Relaxed point defects in Y4Si3 (I-43d)

Each is one defect in a periodic cell, named by the atoms that it adds and removes. Nearby atoms may have rearranged, and its site needn't be the most stable one. Unless it was free, the lattice is the bulk crystal's, which may come from another functional.

One interstitial N atom (NSi24Y32), relaxed in LDA with the lattice free:
57
Lattice="8.6031 8.5793 -0.0659 8.5583 -0.021 8.5965 -17.1084 -17.1246 -17.1591" pbc="T T T"
Si -11.725 -12.845 -15.032
Y -14.35 -14.398 -14.475
Y -7.977 -9.17 -13.514
Y -9.144 -12.435 -13.428
Y -4.826 -9.113 -12.332
Si -4.267 -6.391 -11.842
Y -10.175 -15.527 -11.154
Si -7.46 -8.582 -10.8
Si -9.676 -12.772 -10.628
Y -6.991 -11.329 -10.175
Si -4.254 -10.701 -9.682
Y -4.816 -7.971 -9.176
Y -3.657 -4.818 -9.181
Si -6.42 -13.952 -8.643
Si -2.114 -7.503 -8.503
Y -7.948 -8.019 -8.101
Y -7.96 -16.553 -7.978
Y -0.516 -4.839 -8.021
Si 0.04 -2.102 -7.534
Y -5.838 -11.267 -7.007
Y -2.683 -10.126 -7.018
Si -5.33 -8.562 -6.446
Si -3.124 -4.24 -6.444
Y -5.604 -5.801 -5.931
Y -2.632 -6.993 -5.804
Si 0.083 -6.411 -5.38
Y -0.531 -3.646 -4.912
Y 0.517 -0.343 -4.893
Si -2.142 -9.653 -4.281
Si 2.178 -3.161 -4.342
Y 4.887 -3.673 -3.757
Y 3.706 -0.543 -3.762
Si 4.285 2.177 -3.257
Y 1.574 -5.859 -2.778
Y -1.579 -7.002 -2.685
Si -1.074 -4.26 -2.212
Si 1.099 -0.025 -2.12
Y 1.585 -2.734 -1.598
Y 7.024 -1.518 -1.598
Si 4.302 -2.124 -1.09
Y 3.719 0.597 -0.583
Y 4.856 3.721 -0.626
Si 2.165 -5.366 -0.029
Si 6.46 1.113 -0.012
Y 8.022 3.775 0.419
Si 8.594 6.452 1.033
Y 2.72 -2.723 1.574
Y 5.871 -1.505 1.566
Si 3.243 -0.006 2.156
Si 8.88 2.278 2.68
Y 6.058 1.637 2.84
N 7.992 2.057 4.169
Si 10.702 5.318 4.241
Si 6.412 -1.097 4.32
Y 4.862 -3.699 4.886
Y 9.995 2.63 5.666
Y 15.594 7.001 6.99
